Relaxed structures from a DFT study of interstitial H in amorphous In-Ga-Zn oxide (In:Ga:Zn = 3:2:1)

They can include metastable forms and reference structures, such as a clean host or a free molecule. Learned potentials proposed many of the starting structures, and made any amorphous part.

A periodic cell (Ga24HIn36O102Zn12, charge +1), relaxed in HSE06:
175
Lattice="13.0718 0 0 0 13.0718 0 0 0 13.0718" pbc="T T T"
In 1.221 6.62 0.003
In 2.21 12.655 0.076
O 9.007 1.541 0.312
O 3.613 2.752 0.275
O 9.477 6.665 0.347
O 2.254 10.594 0.29
O 4.405 13.024 0.33
In 12.622 2.65 0.44
Ga 5.907 8.946 0.426
O 11.024 3.912 0.479
Ga 11.086 5.743 0.523
Zn 9.69 8.558 0.648
O 7.773 9.217 0.692
Zn 9.186 3.432 0.763
O 6.535 6.104 0.863
Ga 4.848 1.644 1.083
O 11.726 0.907 1.24
Ga 2.332 3.743 1.196
O 2.963 5.553 1.242
Ga 1.061 9.491 1.165
Ga 5.465 11.84 1.326
O 7.255 12.221 1.478
O 12.632 10.561 1.609
O 0.998 7.733 1.721
O 2.169 0.178 2.194
O 0.523 3.298 2.217
O 5.597 8.853 2.247
O 11.545 6.098 2.258
H 3.115 0.208 2.422
O 8.578 3.958 2.534
O 9.755 9.111 2.612
O 4.348 11.278 2.619
In 7.151 5.436 2.731
O 5.059 1.212 2.808
Ga 11.46 0.62 3.049
O 2.966 3.453 2.954
In 7.589 9.049 3.02
O 2.017 9.836 2.98
Ga 3.946 9.292 3.117
O 10.287 12.274 3.127
Zn 8.287 12.669 3.102
In 11.318 10.406 3.225
O 8.262 7 3.443
In 12.552 4.718 3.465
In 3.356 5.585 3.47
In 1.401 11.746 3.539
O 10.995 2.331 3.65
O 3.273 7.62 3.587
O 5.431 4.881 3.677
In 10.454 7.238 3.691
In 1.381 2.096 3.806
Ga 9.22 2.823 3.795
In 1.137 7.928 3.831
O 0.047 0.467 3.898
O 8.112 1.361 3.934
O 1.2 5.806 4.137
O 12.13 8.574 4.101
O 7.186 11.267 4.083
In 4.54 2.683 4.202
In 5.05 11.818 4.445
O 12.759 11.166 4.652
O 11.198 5.531 4.816
O 4.506 9.827 4.818
O 2.978 1.525 4.94
O 0.182 3.335 5.12
O 7.343 8.891 5.125
O 2.661 11.67 5.203
O 3.466 4.651 5.426
Zn 8.022 7.139 5.58
O 9.42 3.124 5.654
Ga 7.85 10.626 5.712
In 11.442 2.467 5.848
O 5.807 2.89 5.826
In 7.513 1.657 5.887
O 9.873 7.56 5.86
Zn 12.604 9.566 5.894
Zn 2.832 9.817 5.935
In 5.48 5.085 5.977
O 1.317 8.626 6.003
Ga 12.705 12.567 5.963
O 11.093 0.414 6.089
In 1.485 4.823 6.051
O 7.507 5.412 6.087
Zn 5.601 8.93 6.114
O 9.595 10.479 6.203
O 5.144 12.909 6.17
O 5.098 7.114 6.314
Ga 11.315 6.419 6.441
In 2.97 0.165 6.537
O 7.925 12.701 6.457
O 0.875 0.613 6.721
O 13.011 5.758 7.086
O 11.912 8.196 7.199
O 6.644 10.46 7.243
O 12.342 11.17 7.17
In 8.732 4.359 7.312
In 9.912 12.235 7.278
Ga 6.335 12.272 7.418
O 3.934 9.21 7.493
In 9.965 8.881 7.633
O 7.974 2.459 7.752
O 10.412 5.469 7.794
O 11.954 2.654 7.929
O 1.961 3.931 7.871
Ga 4.189 7.249 7.89
In 0.696 7.652 7.933
O 4.873 5.242 8.146
O 3.151 1.504 8.151
In 0.931 2.121 8.179
O 8.107 8.156 8.335
In 3.949 3.38 8.382
O 2.498 6.74 8.383
O 3.085 11.991 8.378
Ga 3.702 10.354 8.914
O 10.305 10.615 8.901
O 6.57 0.046 8.989
O 9.424 0.218 8.995
In 11.962 4.732 8.993
Ga 12.133 11.085 8.991
Ga 6.984 1.836 9.139
O 8.081 4.989 9.326
In 6.73 9.256 9.374
In 10.859 1.548 9.541
O 5.695 3.067 9.493
O 5.227 7.628 9.457
O 12.218 12.869 9.514
Ga 3.011 0.295 9.686
O 0.024 6.542 9.68
Zn 8.872 6.851 9.655
In 6.121 5.673 9.827
O 10.429 7.918 9.832
O 5.29 10.674 9.834
In 1.849 5.372 9.888
O 12.999 9.736 9.851
O 10.46 3.549 9.992
O 2.747 9.297 10.044
Zn 8.151 12.262 9.994
O 1.344 1.203 10.055
O 0.393 3.753 10.085
O 3.018 3.572 10.452
Ga 8.798 3.837 10.63
Zn 9.804 9.634 10.602
O 4.447 0.927 10.69
O 8.045 2.127 10.66
O 8.034 10.399 10.714
Zn 3.768 7.966 10.895
Ga 13.053 0.298 11.128
O 7.468 6.967 11.067
In 12.169 7.974 11.055
O 2.817 12.053 11.136
Ga 1.522 2.811 11.294
In 1.479 10.294 11.305
In 4.785 2.884 11.449
In 5.066 12.127 11.368
O 11.502 1.311 11.623
O 5.373 4.886 11.561
O 2.687 6.397 11.56
O 7.177 12.761 11.691
O 0.139 11.823 12.076
Ga 7.561 1.371 12.309
O 8.408 4.389 12.301
O 10.791 9.273 12.276
O 12.327 6.329 12.412
O 0.686 8.659 12.36
O 1.05 1.345 12.521
Ga 7.874 6.126 12.635
O 4.767 7.952 12.558
O 1.148 3.979 12.794
O 9.994 11.88 12.77
O 5.691 10.707 12.898
In 8.003 11.161 12.86
Ga 10.482 0.533 13.012
O 6.151 2.247 12.989
In 4.545 5.968 13.042
Zn 11.716 10.866 12.961

A periodic cell (Ga24HIn36O102Zn12, charge +1), relaxed in r2SCAN:
175
Lattice="13.0718 0 0 0 13.0718 0 0 0 13.0718" pbc="T T T"
O 3.6 2.806 0.203
In 2.206 12.677 0.171
O 4.441 0.061 0.304
O 9.011 1.57 0.319
O 9.446 6.722 0.349
O 2.311 10.57 0.303
In 12.587 2.673 0.366
O 10.979 3.929 0.441
Ga 5.819 9.014 0.449
Ga 11.04 5.761 0.519
Zn 9.138 3.469 0.733
Zn 9.704 8.6 0.664
O 7.715 9.21 0.749
O 6.5 6.201 0.837
Ga 4.836 1.762 1.09
Ga 1.116 9.437 1.145
Ga 2.298 3.736 1.158
O 2.954 5.549 1.235
O 11.743 0.918 1.255
Ga 5.554 12.039 1.311
O 7.341 12.303 1.475
O 1.005 7.685 1.719
O 12.716 10.557 1.663
O 0.541 3.25 2.149
O 2.166 0.091 2.238
O 11.519 6.053 2.265
O 5.479 8.992 2.263
O 8.583 4.007 2.509
H 3.575 12.408 2.493
O 9.757 9.129 2.601
O 4.317 11.713 2.636
In 7.125 5.456 2.685
O 5.311 1.405 2.767
O 2.995 3.375 2.888
In 7.571 9.075 2.998
O 2.089 9.759 2.984
Ga 11.442 0.66 3.059
O 10.283 12.295 3.137
Zn 8.308 12.722 3.126
Ga 3.872 9.077 3.2
In 11.313 10.409 3.238
In 3.302 5.471 3.446
O 8.236 7.017 3.421
In 12.482 4.59 3.453
In 1.361 11.692 3.478
In 1.458 1.937 3.65
O 11.012 2.424 3.599
O 5.428 4.878 3.669
In 10.429 7.207 3.69
O 3.22 7.479 3.739
Ga 9.223 2.882 3.783
In 1.066 7.846 3.843
O 8.148 1.399 3.941
O 13.05 0.456 3.985
O 7.158 11.302 4.029
O 1.141 5.72 4.103
O 12.101 8.542 4.117
In 4.563 2.658 4.233
In 5.053 11.775 4.562
O 12.771 11.121 4.665
O 11.168 5.489 4.843
O 4.499 9.792 4.783
O 2.993 1.499 4.944
O 0.216 3.248 5.067
O 7.348 8.915 5.089
O 2.665 11.634 5.196
O 3.46 4.573 5.414
O 9.424 3.148 5.646
Zn 7.982 7.162 5.561
Ga 7.849 10.671 5.665
In 11.461 2.482 5.839
In 7.522 1.684 5.896
O 5.779 2.906 5.932
In 5.482 5.115 5.923
O 9.843 7.56 5.858
Zn 12.568 9.568 5.918
Zn 2.802 9.806 5.944
Ga 12.693 12.598 5.913
O 11.067 0.439 6.048
In 1.447 4.757 6.017
O 1.286 8.618 6.003
O 7.521 5.421 6.066
Zn 5.629 8.973 6.171
O 9.591 10.492 6.171
O 5.163 13.024 6.177
O 5.134 7.145 6.285
Ga 11.292 6.428 6.448
O 7.948 12.732 6.445
In 2.954 0.139 6.539
O 0.865 0.566 6.781
O 12.981 5.734 7.088
O 6.552 10.537 7.054
O 11.883 8.207 7.216
O 12.249 11.215 7.164
In 8.745 4.365 7.303
In 9.931 12.247 7.275
Ga 6.343 12.311 7.41
O 3.931 9.194 7.472
In 9.909 8.904 7.624
O 8.043 2.447 7.78
Ga 4.188 7.246 7.85
O 11.93 2.675 7.93
O 1.976 3.93 7.858
O 10.368 5.552 7.859
In 0.69 7.653 7.931
O 3.14 1.485 8.144
O 4.846 5.234 8.067
In 0.921 2.12 8.207
In 4.008 3.328 8.224
O 2.499 6.736 8.338
O 8.069 8.175 8.376
O 3.227 11.972 8.395
Ga 3.817 10.317 8.925
O 10.276 10.614 8.929
O 6.596 0.02 9.014
O 9.412 0.204 9.02
In 11.964 4.747 9.001
Ga 12.112 11.103 8.999
Ga 7.023 1.818 9.15
O 8.078 5.003 9.332
O 5.738 3.097 9.434
Zn 8.957 6.79 9.541
O 5.157 7.533 9.482
In 10.838 1.56 9.561
O 12.204 12.878 9.552
Ga 3.046 0.284 9.691
O 0.059 6.529 9.692
In 1.894 5.323 9.814
In 6.088 5.587 9.751
In 6.782 8.953 9.833
O 10.444 7.914 9.868
O 12.995 9.77 9.874
O 5.38 10.546 9.923
O 10.464 3.577 10.021
O 2.739 9.306 10.003
Zn 8.165 12.193 10.003
O 1.373 1.167 10.063
O 0.4 3.695 10.052
O 3.047 3.552 10.402
O 4.518 0.929 10.632
Zn 9.869 9.633 10.637
O 8.063 2.143 10.679
Ga 8.798 3.86 10.652
O 8.093 10.364 10.846
Zn 3.682 7.941 10.873
O 7.468 7.11 11.006
Ga 0.003 0.311 11.15
In 12.204 7.982 11.063
O 2.848 12.078 11.175
Ga 1.561 2.817 11.286
In 1.519 10.322 11.314
In 4.811 2.886 11.399
In 5.085 12.122 11.363
O 2.707 6.353 11.541
O 5.435 4.891 11.553
O 11.517 1.341 11.653
O 7.209 12.752 11.698
O 0.181 11.852 12.133
Ga 7.558 1.366 12.323
O 8.381 4.488 12.29
O 0.752 8.63 12.349
O 10.844 9.296 12.325
O 12.287 6.333 12.408
O 1.062 1.399 12.523
O 4.764 7.994 12.504
Ga 7.84 6.236 12.6
O 1.135 4.059 12.746
O 10.044 11.881 12.815
In 8.052 11.162 12.9
Ga 10.486 0.548 13.04
O 6.168 2.305 12.962
In 4.516 5.981 12.989
O 5.689 10.785 12.968
Zn 11.771 10.889 13.019
In 1.201 6.532 13.061

A periodic cell (Ga24HIn36O102Zn12, charge +1), relaxed in HSE06:
175
Lattice="13.0718 0 0 0 13.0718 0 0 0 13.0718" pbc="T T T"
In 1.203 6.57 0
O 3.595 2.818 0.195
In 2.191 12.68 0.183
O 4.432 0.069 0.317
O 9.007 1.583 0.275
O 9.46 6.717 0.336
O 2.296 10.584 0.306
In 12.595 2.676 0.388
O 10.995 3.934 0.425
Ga 11.059 5.765 0.508
Ga 5.815 9.042 0.465
Zn 9.152 3.473 0.724
Zn 9.701 8.597 0.656
O 6.518 6.158 0.836
O 7.712 9.234 0.762
Ga 4.833 1.78 1.072
Ga 1.107 9.453 1.148
O 11.721 0.934 1.247
Ga 2.305 3.753 1.154
O 2.974 5.555 1.233
Ga 5.561 12.068 1.32
O 7.347 12.304 1.478
O 12.691 10.533 1.639
O 1.02 7.702 1.723
O 2.153 0.079 2.242
O 0.533 3.256 2.162
O 11.528 6.05 2.255
O 5.482 8.991 2.275
O 8.582 3.987 2.511
H 3.61 12.433 2.526
O 9.767 9.114 2.609
O 5.319 1.456 2.741
In 7.13 5.435 2.688
O 4.352 11.757 2.671
O 2.984 3.385 2.885
In 7.582 9.045 2.993
O 2.099 9.771 2.984
Ga 11.455 0.64 3.05
O 10.306 12.272 3.139
Zn 8.327 12.703 3.133
Ga 3.869 9.065 3.202
In 11.334 10.396 3.224
O 8.25 6.996 3.408
In 12.497 4.61 3.455
In 3.313 5.468 3.45
In 1.399 11.697 3.515
In 1.444 1.936 3.643
O 11.005 2.384 3.614
O 5.429 4.918 3.673
In 10.446 7.212 3.676
O 3.211 7.47 3.718
Ga 9.23 2.866 3.783
In 1.074 7.837 3.837
O 8.166 1.384 3.945
O 13.055 0.454 3.983
O 7.176 11.277 4.034
O 1.147 5.717 4.107
O 12.116 8.539 4.106
In 4.546 2.65 4.22
O 12.785 11.118 4.65
In 5.089 11.725 4.588
O 11.173 5.515 4.816
O 4.486 9.772 4.787
O 2.975 1.502 4.931
O 0.193 3.244 5.056
O 7.34 8.887 5.075
O 2.668 11.623 5.228
O 3.456 4.567 5.407
Zn 8.006 7.135 5.537
O 9.441 3.144 5.648
Ga 7.847 10.628 5.661
In 11.46 2.444 5.833
O 5.811 2.912 5.848
In 7.523 1.694 5.878
In 5.473 5.098 5.93
O 9.848 7.564 5.863
Zn 12.594 9.552 5.913
Ga 12.705 12.564 5.93
In 1.446 4.713 5.999
O 1.298 8.583 5.993
Zn 2.803 9.794 5.972
O 11.088 0.407 6.094
O 7.503 5.423 6.098
Zn 5.618 8.939 6.166
O 9.571 10.491 6.207
O 5.157 13.02 6.153
O 5.107 7.122 6.309
Ga 11.285 6.417 6.436
O 7.944 12.756 6.442
In 2.969 0.15 6.532
O 0.881 0.551 6.77
O 6.513 10.559 6.996
O 12.983 5.706 7.054
O 11.891 8.181 7.208
O 12.329 11.169 7.164
In 8.74 4.361 7.299
In 9.893 12.251 7.282
Ga 6.344 12.329 7.385
O 3.927 9.185 7.501
In 9.93 8.897 7.638
O 7.999 2.466 7.761
O 1.935 3.905 7.848
O 10.383 5.509 7.829
O 11.948 2.649 7.923
Ga 4.183 7.235 7.878
In 0.69 7.577 7.874
O 3.146 1.488 8.142
O 4.838 5.22 8.077
In 0.921 2.087 8.19
In 3.94 3.358 8.302
O 2.497 6.73 8.387
O 8.077 8.227 8.408
O 3.246 11.981 8.405
Ga 3.824 10.325 8.942
O 10.3 10.624 8.906
O 6.59 0.033 8.988
O 9.417 0.2 9.028
In 11.965 4.719 8.975
Ga 12.13 11.108 8.989
Ga 6.99 1.832 9.133
O 8.073 5.018 9.332
O 5.704 3.099 9.44
In 10.85 1.544 9.549
O 5.168 7.524 9.498
O 12.224 12.886 9.536
Zn 8.932 6.822 9.568
Ga 3.048 0.291 9.693
O 0.03 6.531 9.664
In 6.082 5.577 9.751
In 1.851 5.355 9.87
O 10.448 7.923 9.856
In 6.78 8.957 9.865
O 12.977 9.807 9.931
O 5.387 10.55 9.943
O 10.45 3.553 9.978
O 2.763 9.34 10.05
Zn 8.133 12.216 10.009
O 1.373 1.189 10.061
O 0.39 3.735 10.075
O 3.026 3.576 10.412
O 4.513 0.932 10.641
Ga 8.797 3.853 10.629
Zn 9.873 9.652 10.62
O 8.032 2.154 10.655
Zn 3.692 7.949 10.893
O 8.095 10.377 10.855
O 7.468 7.115 11.024
Ga 0.005 0.318 11.146
In 12.206 7.996 11.051
O 2.838 12.098 11.189
Ga 1.539 2.827 11.288
In 1.512 10.335 11.329
In 4.794 2.894 11.4
In 5.061 12.127 11.382
O 5.402 4.902 11.542
O 11.511 1.33 11.632
O 2.691 6.374 11.564
O 7.186 12.761 11.704
O 0.182 11.872 12.139
Ga 7.546 1.381 12.299
O 8.4 4.487 12.267
O 10.833 9.297 12.312
O 12.305 6.359 12.409
O 0.746 8.643 12.354
O 1.049 1.407 12.52
O 4.785 7.994 12.527
Ga 7.853 6.223 12.602
O 1.13 4.054 12.76
O 10.032 11.893 12.817
O 6.155 2.312 12.938
In 8.047 11.181 12.901
Ga 10.481 0.558 13.02
In 4.534 5.99 13.002
O 5.679 10.804 12.986
Zn 11.762 10.89 12.996

A periodic cell (Ga24HIn36O102Zn12, charge +1), relaxed in r2SCAN:
175
Lattice="13.0718 0 0 0 13.0718 0 0 0 13.0718" pbc="T T T"
O 6.101 2.114 0.022
In 1.974 12.686 0.205
O 8.987 1.513 0.321
O 3.592 2.678 0.336
O 2.232 10.59 0.303
In 12.59 2.674 0.409
O 10.968 3.885 0.38
O 9.478 6.634 0.356
Ga 5.998 8.883 0.359
Ga 11.081 5.706 0.498
Zn 9.761 8.526 0.546
O 4.178 12.946 0.47
O 7.858 9.148 0.642
Zn 9.147 3.399 0.744
O 6.526 6.243 0.885
Ga 1.088 9.41 1.126
O 11.725 0.905 1.233
Ga 4.779 1.523 1.195
Ga 2.331 3.721 1.219
H 4.194 12.274 1.234
O 2.993 5.525 1.27
O 7.458 12.27 1.414
O 12.694 10.568 1.644
O 1.027 7.662 1.706
Ga 6.144 11.173 2.029
O 1.924 0.194 2.245
O 0.564 3.246 2.165
O 11.605 5.987 2.232
O 5.729 9.185 2.24
O 8.605 3.974 2.512
O 9.877 8.984 2.52
O 4.4 11.425 2.484
In 7.168 5.432 2.713
Ga 11.451 0.654 3.043
O 5.1 1.221 2.958
O 2.972 3.429 2.99
In 7.783 8.922 3.02
O 2.033 9.823 2.963
O 10.341 12.27 3.094
Zn 8.433 12.72 3.051
Ga 3.943 9.419 3.156
In 11.283 10.349 3.226
In 1.146 11.693 3.35
In 12.619 4.63 3.474
In 3.392 5.609 3.454
O 8.338 6.927 3.477
O 3.408 7.668 3.545
O 11.043 2.403 3.615
In 1.446 1.907 3.661
O 5.46 4.889 3.693
In 10.537 7.144 3.67
O 7.434 11.054 3.717
Ga 9.266 2.874 3.797
In 1.201 7.919 3.82
O 8.182 1.383 3.903
O 12.986 0.492 4.08
O 1.274 5.796 4.129
O 12.184 8.506 4.087
In 4.197 12.6 4.163
In 4.529 2.796 4.293
O 12.643 11.126 4.63
O 11.255 5.46 4.835
O 4.438 10.128 4.779
O 3.074 1.331 4.87
O 0.294 3.268 5.069
O 7.287 8.855 5.106
O 2.362 11.766 5.158
O 3.526 4.596 5.431
Ga 7.779 10.637 5.562
O 9.459 3.116 5.661
Zn 8.02 7.18 5.694
In 11.526 2.432 5.833
O 9.906 7.546 5.816
In 7.55 1.688 5.862
O 5.824 2.909 5.912
Zn 12.661 9.555 5.869
Zn 2.8 9.941 5.889
Ga 12.709 12.585 5.935
In 1.515 4.784 6.037
In 5.523 5.143 6.021
O 1.38 8.624 5.964
Zn 5.483 9.044 5.96
O 7.555 5.418 6.108
O 9.538 10.479 6.104
O 4.94 12.893 6.12
O 11.06 0.391 6.153
O 5.109 7.186 6.284
O 7.815 12.652 6.259
Ga 11.354 6.413 6.434
In 2.833 0.123 6.687
O 0.806 0.72 6.764
O 13.043 5.743 7.078
O 12.609 11.145 7.15
O 11.947 8.201 7.172
O 6.614 10.464 7.191
In 9.78 12.228 7.231
In 8.779 4.345 7.342
Ga 6.205 12.271 7.252
O 3.91 9.274 7.469
In 9.972 8.885 7.56
O 8.018 2.434 7.766
O 10.415 5.537 7.819
O 11.925 2.708 7.928
O 2.015 3.959 7.894
Ga 4.205 7.335 7.864
In 0.742 7.661 7.897
O 4.899 5.262 8.146
O 3.154 1.503 8.235
In 0.91 2.18 8.272
O 2.538 6.746 8.337
O 8.104 8.128 8.258
In 4.01 3.364 8.366
O 3.002 11.98 8.465
O 6.511 0.041 8.835
O 10.347 10.642 8.774
Ga 3.693 10.357 8.948
Ga 12.176 11.126 8.919
O 9.323 0.205 8.962
In 11.944 4.754 9.022
Ga 6.978 1.801 9.127
O 8.078 4.997 9.339
In 6.718 9.305 9.251
O 5.224 7.661 9.447
In 10.779 1.54 9.499
O 5.711 3.049 9.526
O 12.183 12.902 9.486
Zn 8.873 6.872 9.634
O 0.065 6.549 9.668
Ga 3.038 0.29 9.79
In 1.902 5.363 9.835
In 6.118 5.693 9.842
O 10.431 7.951 9.783
O 12.96 9.806 9.906
O 5.253 10.649 9.928
Zn 7.996 12.253 9.911
O 10.411 3.553 9.984
O 2.696 9.268 10.023
O 1.353 1.192 10.101
O 0.404 3.732 10.066
O 3.05 3.562 10.483
Zn 9.859 9.694 10.518
O 8.064 10.393 10.616
O 8.005 2.096 10.69
Ga 8.748 3.82 10.653
O 4.495 0.863 10.802
Zn 3.766 7.991 10.892
In 12.187 7.988 11.019
Ga 13.009 0.336 11.104
O 7.47 6.992 11.068
O 2.779 12.062 11.219
Ga 1.536 2.849 11.323
In 1.474 10.318 11.319
In 4.805 2.84 11.509
O 2.733 6.384 11.54
O 11.453 1.33 11.597
O 5.435 4.85 11.605
In 4.98 12.025 11.607
O 7.13 12.724 11.641
O 0.124 11.899 12.129
O 10.832 9.304 12.22
Ga 7.52 1.295 12.343
O 8.327 4.375 12.325
O 12.285 6.32 12.362
O 0.71 8.622 12.351
O 0.984 1.44 12.524
Ga 7.865 6.139 12.634
O 4.725 7.978 12.584
O 10.031 11.866 12.723
O 1.171 4.089 12.793
In 8.036 11.134 12.76
Ga 10.475 0.527 12.998
In 4.52 5.967 13.017
In 1.201 6.52 13.041
Zn 11.734 10.877 12.988
O 5.824 10.701 13.058

A periodic cell (Ga24HIn36O102Zn12, charge +1), relaxed in HSE06:
175
Lattice="13.0718 0 0 0 13.0718 0 0 0 13.0718" pbc="T T T"
O 6.087 2.113 0.006
In 1.962 12.688 0.207
O 8.982 1.52 0.288
O 3.59 2.684 0.337
O 9.492 6.626 0.341
O 2.219 10.602 0.305
In 12.599 2.674 0.439
O 10.991 3.89 0.381
Ga 5.992 8.921 0.36
Ga 11.1 5.71 0.488
Zn 9.747 8.523 0.537
O 4.164 12.948 0.481
O 7.849 9.168 0.649
Zn 9.168 3.398 0.743
O 6.544 6.173 0.891
Ga 1.08 9.422 1.127
O 11.702 0.92 1.232
Ga 4.774 1.527 1.186
Ga 2.339 3.735 1.218
H 4.197 12.285 1.239
O 3.02 5.525 1.271
O 7.466 12.248 1.434
O 12.681 10.555 1.632
O 1.043 7.675 1.704
Ga 6.156 11.171 2.067
O 1.895 0.185 2.241
O 0.56 3.252 2.181
O 11.615 5.991 2.223
O 5.732 9.2 2.241
O 8.603 3.95 2.521
O 9.879 8.979 2.529
O 4.422 11.444 2.519
In 7.174 5.407 2.725
Ga 11.462 0.635 3.042
O 5.082 1.248 2.95
O 2.961 3.438 2.99
In 7.79 8.913 3.018
O 2.037 9.83 2.965
O 10.363 12.249 3.1
Zn 8.455 12.697 3.067
Ga 3.941 9.418 3.168
In 11.305 10.338 3.214
In 1.17 11.693 3.375
In 12.637 4.655 3.472
In 3.4 5.616 3.455
O 8.344 6.917 3.458
O 3.4 7.665 3.525
O 11.034 2.364 3.634
In 1.437 1.908 3.656
O 5.457 4.908 3.695
In 10.553 7.152 3.654
O 7.446 11.03 3.728
Ga 9.269 2.853 3.804
In 1.212 7.918 3.812
O 8.187 1.367 3.915
O 12.994 0.489 4.083
O 1.284 5.798 4.128
O 12.195 8.507 4.074
In 4.192 12.646 4.159
In 4.517 2.814 4.28
O 12.656 11.125 4.625
O 11.264 5.485 4.807
O 4.434 10.089 4.793
O 3.066 1.345 4.861
O 0.277 3.266 5.058
O 7.285 8.831 5.095
O 2.391 11.776 5.16
O 3.523 4.598 5.423
Zn 8.044 7.15 5.644
Ga 7.769 10.605 5.57
O 9.469 3.112 5.665
In 11.523 2.409 5.83
O 9.913 7.547 5.818
In 7.539 1.689 5.852
O 5.839 2.918 5.855
Zn 12.677 9.547 5.867
Zn 2.81 9.934 5.903
Ga 12.722 12.571 5.945
In 1.516 4.748 6.018
In 5.51 5.132 6.04
O 1.388 8.607 5.953
Zn 5.482 9.005 5.958
O 7.537 5.416 6.124
O 9.517 10.473 6.129
O 4.938 12.901 6.109
O 11.078 0.372 6.178
O 5.077 7.164 6.308
O 7.813 12.664 6.256
Ga 11.35 6.404 6.42
In 2.848 0.131 6.691
O 0.825 0.708 6.763
O 13.051 5.729 7.038
O 11.95 8.187 7.165
O 6.602 10.471 7.172
O 12.659 11.13 7.152
In 9.764 12.227 7.224
Ga 6.207 12.277 7.235
In 8.769 4.342 7.336
O 3.901 9.271 7.497
In 9.98 8.88 7.565
O 7.976 2.451 7.746
O 10.433 5.491 7.785
In 0.74 7.6 7.846
O 11.946 2.687 7.92
O 1.992 3.948 7.882
Ga 4.197 7.339 7.892
O 3.15 1.511 8.239
O 4.897 5.248 8.163
In 0.916 2.165 8.263
O 8.113 8.173 8.292
In 3.963 3.387 8.422
O 2.534 6.755 8.387
O 3.019 11.993 8.47
O 6.512 0.05 8.815
O 10.368 10.644 8.754
O 9.334 0.203 8.95
Ga 12.19 11.125 8.91
In 11.941 4.73 9.004
Ga 3.695 10.368 8.964
Ga 6.95 1.812 9.11
O 8.077 5.001 9.333
In 6.715 9.329 9.255
In 10.794 1.52 9.485
O 5.676 3.036 9.533
O 5.238 7.661 9.458
O 12.2 12.902 9.478
O 0.039 6.545 9.639
Zn 8.854 6.901 9.659
Ga 3.03 0.298 9.794
In 6.12 5.69 9.849
O 10.435 7.953 9.78
O 10.405 3.528 9.948
In 1.869 5.388 9.873
O 12.951 9.834 9.943
O 5.263 10.667 9.926
Zn 7.987 12.277 9.914
O 1.345 1.211 10.102
O 0.399 3.762 10.074
O 2.724 9.302 10.073
O 3.027 3.579 10.497
Zn 9.863 9.707 10.504
Ga 8.753 3.811 10.629
O 8.067 10.411 10.617
O 7.982 2.104 10.666
O 4.48 0.866 10.813
Zn 3.776 7.991 10.91
In 12.188 7.998 11.007
Ga 13.006 0.338 11.102
O 7.466 6.961 11.086
O 2.771 12.075 11.227
Ga 1.512 2.861 11.327
In 1.467 10.329 11.332
In 4.786 2.844 11.512
O 11.44 1.31 11.576
O 5.403 4.853 11.593
O 2.716 6.397 11.557
In 4.97 12.037 11.608
O 7.122 12.736 11.647
O 0.124 11.913 12.136
O 10.823 9.301 12.211
Ga 7.513 1.317 12.322
O 8.354 4.359 12.306
O 12.303 6.339 12.361
O 0.7 8.636 12.353
O 0.967 1.447 12.522
Ga 7.877 6.109 12.643
O 4.756 7.963 12.599
O 10.019 11.871 12.734
O 1.166 4.085 12.81
In 8.025 11.155 12.763
Ga 10.469 0.531 12.986
In 4.546 5.965 13.034
In 1.203 6.553 13.045
O 5.819 10.723 13.049
Zn 11.726 10.874 12.972
